Relaxed surfaces of HfSc4N4 (I4/m)

Miller indices refer to the conventional cell with roughly a = 7.1 Å, c = 4.5 Å. A slab's termination, or an adsorbate's site, needn't be the most stable one. Unless it was free, the lattice is the bulk crystal's, which may come from another functional.

A (310) slab (5 Hf, 20 N and 20 Sc atoms), relaxed in r2SCAN:
45
Lattice="4.5003 0 0 2.2502 11.3157 0 0 0 24.261" pbc="T T F"
Sc 2.25 8.996 7.515
N 4.5 0.084 7.568
N 4.5 4.442 7.617
N 2.25 6.81 7.608
Hf 4.5 2.256 7.695
Sc 2.25 4.664 7.662
Sc 4.5 6.818 7.719
N 4.5 9.06 7.66
Sc 4.5 11.193 7.684
N 4.5 2.247 9.779
Sc 4.5 4.522 9.798
N 4.5 6.836 9.843
N 4.5 11.254 9.837
Sc 4.5 0.068 9.863
N 2.25 4.542 9.891
Sc 2.25 6.713 9.917
Hf 4.501 9.04 9.889
Sc 2.25 2.293 9.975
Sc 4.5 11.286 12.022
Sc 4.5 2.156 12.142
N 2.251 2.306 12.117
Hf 2.25 4.526 12.131
N 2.249 6.747 12.144
Sc 4.501 6.897 12.119
N 4.501 9.044 12.107
N 4.5 0.009 12.154
Sc 2.25 9.082 12.239
Sc 2.25 2.34 14.344
Sc 2.25 6.759 14.286
Hf 4.5 0.013 14.372
N 4.5 2.216 14.418
N 2.25 4.511 14.37
Sc 4.5 8.984 14.398
N 2.251 9.115 14.424
Sc 4.5 4.531 14.463
N 4.5 6.806 14.482
Sc 4.5 2.235 16.542
Sc 2.25 4.388 16.599
N 4.5 4.61 16.644
Hf 4.501 6.797 16.566
Sc 2.25 9.175 16.577
N 2.25 11.309 16.601
Sc 2.25 0.057 16.746
N 2.25 2.242 16.653
N 4.5 8.968 16.693

A (001) slab (5 Hf, 20 N and 20 Sc atoms), relaxed in r2SCAN:
45
Lattice="7.1567 0 0 0 7.1567 0 0 0 24.0007" pbc="T T F"
Hf 0 0 7.436
N 5.069 0.693 7.494
N 0.693 2.087 7.494
N 6.463 5.069 7.494
N 2.087 6.463 7.494
Sc 2.793 1.335 7.554
Sc 5.822 2.793 7.554
Sc 1.335 4.363 7.554
Sc 4.363 5.822 7.554
N 2.869 1.451 9.719
N 5.706 2.869 9.719
Hf 3.578 3.578 9.73
N 1.451 4.288 9.719
N 4.288 5.706 9.719
Sc 4.929 0.769 9.759
Sc 0.769 2.228 9.759
Sc 6.388 4.929 9.759
Sc 2.228 6.388 9.759
Hf 0 0 12
N 5.051 0.694 12
Sc 2.807 1.351 12
N 0.694 2.106 12
Sc 5.805 2.807 12
Sc 1.351 4.349 12
N 6.463 5.051 12
Sc 4.349 5.805 12
N 2.106 6.463 12
Sc 4.929 0.769 14.241
Sc 0.769 2.228 14.241
Sc 6.388 4.929 14.241
Sc 2.228 6.388 14.241
N 2.869 1.451 14.282
N 5.706 2.869 14.282
Hf 3.578 3.578 14.27
N 1.451 4.288 14.282
N 4.288 5.706 14.282
Sc 2.793 1.335 16.447
Sc 5.822 2.793 16.447
Sc 1.335 4.363 16.447
Sc 4.363 5.822 16.447
N 5.069 0.693 16.507
N 0.693 2.087 16.507
N 6.463 5.069 16.507
N 2.087 6.463 16.507
Hf 0 0 16.564

A (101) slab (3 Hf, 12 N and 12 Sc atoms), relaxed in r2SCAN:
27
Lattice="5.5383 0 0 0.9142 5.4623 0 0 0 25.6021" pbc="T T F"
Sc 5.639 3.035 7.619
N 4.773 4.88 8.059
Sc 2.848 1.309 8.294
N 1.781 3.507 8.661
Hf 0.078 0.086 8.893
N 4.632 2.062 9.269
Sc 3.602 4.049 9.667
N 1.883 0.648 10.092
Sc 0.974 2.6 10.526
Sc 3.697 1.361 11.32
N 2.812 3.298 11.669
Sc 1.939 5.328 12.07
N 5.54 1.922 12.431
Hf 4.624 3.914 12.801
N 2.794 0.444 13.171
Sc 1.77 2.501 13.532
N 0.898 4.531 13.933
Sc 4.637 1.006 14.282
Sc 2.736 5.229 15.076
N 0.913 1.719 15.51
Sc 5.646 3.78 15.935
N 3.702 0.304 16.333
Hf 2.718 2.281 16.709
N 1.929 4.322 16.941
Sc 5.486 1.058 17.308
N 4.475 2.949 17.543
Sc 3.609 4.794 17.983

A (112) slab (5 Hf, 20 N and 20 Sc atoms), relaxed in r2SCAN:
45
Lattice="5.5383 0 0 0 10.1211 0 0 0 25.605" pbc="T T F"
Sc 3.23 0.849 7.55
N 4.009 9.166 8.02
N 4.792 1.789 8.437
Sc 4.802 7.293 8.352
Hf 0.292 10.112 8.571
Sc 0.906 2.976 9.118
N 0.966 8.092 9.141
N 2.001 1.033 9.352
Sc 1.881 6.059 9.658
Sc 2.795 9.025 9.879
N 2.792 4.104 9.994
N 3.745 7.049 10.224
Sc 3.704 2.159 10.278
Hf 4.605 5.061 10.665
N 0.019 3.068 11.087
Sc 0.076 8.04 11.201
Sc 1.036 1.015 11.6
N 0.934 6.071 11.568
Sc 1.778 4.021 11.963
N 1.902 9.12 11.994
N 2.796 1.983 12.376
Sc 2.78 7.192 12.415
Hf 3.71 0 12.803
Sc 4.64 2.929 13.19
N 4.623 8.139 13.23
N 5.518 1.001 13.611
Sc 0.103 6.1 13.642
N 0.947 4.05 14.037
Sc 0.846 9.106 14.005
Sc 1.805 2.081 14.404
N 1.863 7.053 14.518
Hf 2.815 5.06 14.94
Sc 3.716 7.962 15.327
N 3.674 3.073 15.382
N 4.627 6.017 15.611
Sc 4.624 1.096 15.726
Sc 0.001 4.062 15.947
N 5.419 9.088 16.253
N 0.916 2.029 16.464
Sc 0.975 7.145 16.487
Hf 1.59 0.009 17.034
N 2.628 8.332 17.168
Sc 2.618 2.829 17.253
N 3.411 0.955 17.585
Sc 4.19 9.272 18.055

A (132) slab (7 Hf, 28 N and 28 Sc atoms), relaxed in r2SCAN with the first 26 atoms held:
63
Lattice="5.5383 0 0 -1.8813 13.0413 0 0 0 27.3246" pbc="T T F"
Sc 0.066 9.369 11.542
N 3.637 2.859 11.612
Sc 2.714 11.032 11.846
N 0.919 4.384 11.93
N 3.653 6.026 12.203
Sc -0.024 12.42 12.287
N 0.934 7.552 12.521
Sc 4.506 1.042 12.592
Hf 1.828 2.593 12.864
Sc 4.69 4.145 13.137
N 0.841 10.676 13.208
Sc 1.8 5.808 13.442
N 3.661 12.202 13.526
N 2.738 0.802 13.799
Sc -0.938 7.196 13.883
N 0.02 2.328 14.116
Sc 1.71 8.859 14.187
Hf -0.967 10.411 14.46
Sc 1.894 11.962 14.733
N -0.073 5.452 14.804
Sc 0.885 0.584 15.038
N 2.747 6.978 15.122
N -0.057 8.619 15.394
Sc 3.686 1.972 15.478
N 2.763 10.145 15.712
Sc 0.796 3.635 15.783
Sc 0.935 1.93 7.618
Sc 3.835 3.546 7.879
Hf 0.898 5.001 8.21
N 1.726 0.297 8.594
N 4.694 1.79 8.743
N 1.905 3.384 8.964
Sc 3.587 9.77 9.242
N 4.753 4.845 9.303
Sc 0.828 11.589 9.391
Hf 3.609 12.971 9.585
Sc 2.875 1.542 9.942
N -1.112 8.157 10.201
Sc -0.011 3.121 10.366
N 1.884 9.623 10.371
N -0.955 11.177 10.549
Sc 2.784 4.595 10.68
Sc -0.157 6.305 10.921
N 1.803 12.749 10.915
Hf 2.67 7.757 11.191
Hf 3.735 5.231 16.081
N 4.576 0.246 16.423
Sc 1.07 6.699 16.532
Sc 3.636 8.401 16.668
N 1.811 1.82 16.783
N 4.522 3.376 16.952
Sc 0.82 9.776 17.033
N 1.987 4.841 17.128
Sc 3.473 11.474 17.374
Hf 2.763 0.064 17.755
Sc 0.007 1.44 17.937
N 1.885 8.201 17.865
Sc 2.823 3.25 18.087
N -1.138 9.764 18.365
N 1.61 11.146 18.564
N -0.895 12.733 18.722
Sc 2.61 9.309 19.324
Sc -0.176 11.073 19.649

A (201) slab (8 Hf, 32 N and 32 Sc atoms), relaxed in r2SCAN:
72
Lattice="7.1567 0 0 0 11.4992 0 0 0 26.9036" pbc="T T F"
Sc 4.073 10.511 7.651
Sc 4.912 2.225 7.894
N 2.064 10.99 8.175
Hf 0.107 0.082 8.518
N 2.947 2.671 8.493
Sc 0.838 3.034 8.857
N 4.119 9.022 8.946
N 4.997 0.402 9.032
Sc 1.283 6.28 9.294
N 5.655 3.471 9.378
Sc 2.189 9.39 9.558
Sc 2.833 0.881 9.66
Hf 3.595 4.104 9.825
N 6.55 6.683 9.906
Sc 4.449 7.231 10.078
N 0.699 1.314 10.161
N 1.43 4.463 10.395
Sc 4.946 10.242 10.575
Sc 5.803 1.738 10.774
N 2.063 7.55 10.761
Sc 6.359 4.8 10.915
N 2.874 10.663 11.17
Hf 7.13 8.029 11.378
N 4.287 5.316 11.543
Sc 0.75 11.136 11.762
N 5.054 8.424 11.866
Sc 1.343 2.702 11.958
Sc 2.26 5.742 12.126
N 5.691 0.04 12.257
Sc 2.814 8.816 12.441
N 6.453 3.134 12.471
Hf 3.585 0.46 12.797
Sc 4.341 3.604 13.061
N 0.697 9.315 13.07
Sc 4.931 6.686 13.297
N 1.462 0.906 13.351
N 2.116 4.014 13.553
Sc 5.804 9.733 13.607
Sc 6.395 1.316 13.842
N 2.882 7.104 13.833
Hf 7.15 4.46 14.107
N 4.282 1.786 14.433
Sc 0.765 7.603 14.463
N 5.044 4.88 14.647
Sc 1.318 10.677 14.778
Sc 2.236 2.218 14.946
N 5.681 7.995 15.038
Sc 2.829 5.283 15.142
N 6.448 11.103 15.361
Hf 3.605 8.39 15.525
N 0.704 5.756 15.734
Sc 4.376 0.12 15.989
Sc 4.932 3.182 16.13
N 1.516 8.869 16.143
Sc 5.789 6.177 16.328
N 2.148 0.457 16.509
N 2.879 3.606 16.742
Sc 6.287 9.188 16.826
N 4.185 9.736 16.997
Hf 7.14 0.816 17.079
Sc 0.745 4.039 17.244
Sc 1.39 7.029 17.346
N 5.08 1.449 17.525
Sc 2.295 10.139 17.61
N 5.738 4.518 17.872
Sc 2.741 1.885 18.047
N 6.616 7.397 17.958
N 0.631 2.249 18.411
Hf 3.471 4.838 18.386
N 1.514 5.429 18.729
Sc 5.823 2.695 19.01
Sc 6.662 5.908 19.253

A (121) slab (4 Hf, 16 N and 16 Sc atoms), relaxed in r2SCAN with the first 13 atoms held:
36
Lattice="5.5383 0 0 -2.7956 7.9785 0 0 0 25.39" pbc="T T F"
N 2.738 1.611 11.382
N 0.02 3.169 11.388
N -0.073 6.368 11.437
N 2.747 7.926 11.443
Sc 0.885 1.645 12.639
Hf -1.881 6.358 12.716
Sc 0.98 7.933 12.674
Sc 3.686 3.093 12.794
Sc 0.796 4.783 12.759
N 4.551 1.569 14.045
N -0.971 4.79 13.99
N 1.849 6.348 13.996
N 1.833 3.127 14.051
Sc 0.113 6.311 7.64
Sc 2.752 4.683 7.704
Hf 2.715 7.812 7.674
N -1.814 6.378 8.727
N 0.974 4.774 8.839
N 1.033 7.864 8.777
N 3.53 3.299 8.972
Hf 1.766 3.111 10.037
Sc 4.474 1.635 10.081
Sc -0.837 4.74 10.059
Sc 1.813 6.394 10.161
Sc -0.925 7.894 10.175
Hf 2.802 1.64 15.35
Sc 2.734 4.84 15.279
Sc 5.39 0.026 15.354
Sc -0.071 6.259 15.354
Sc 0.137 3.17 15.489
N 1.045 1.466 16.439
N 0.98 4.882 16.489
N 0.737 7.888 16.59
N -2.028 6.5 16.661
Sc 1.75 0.059 17.667
Sc 1.732 6.253 17.693
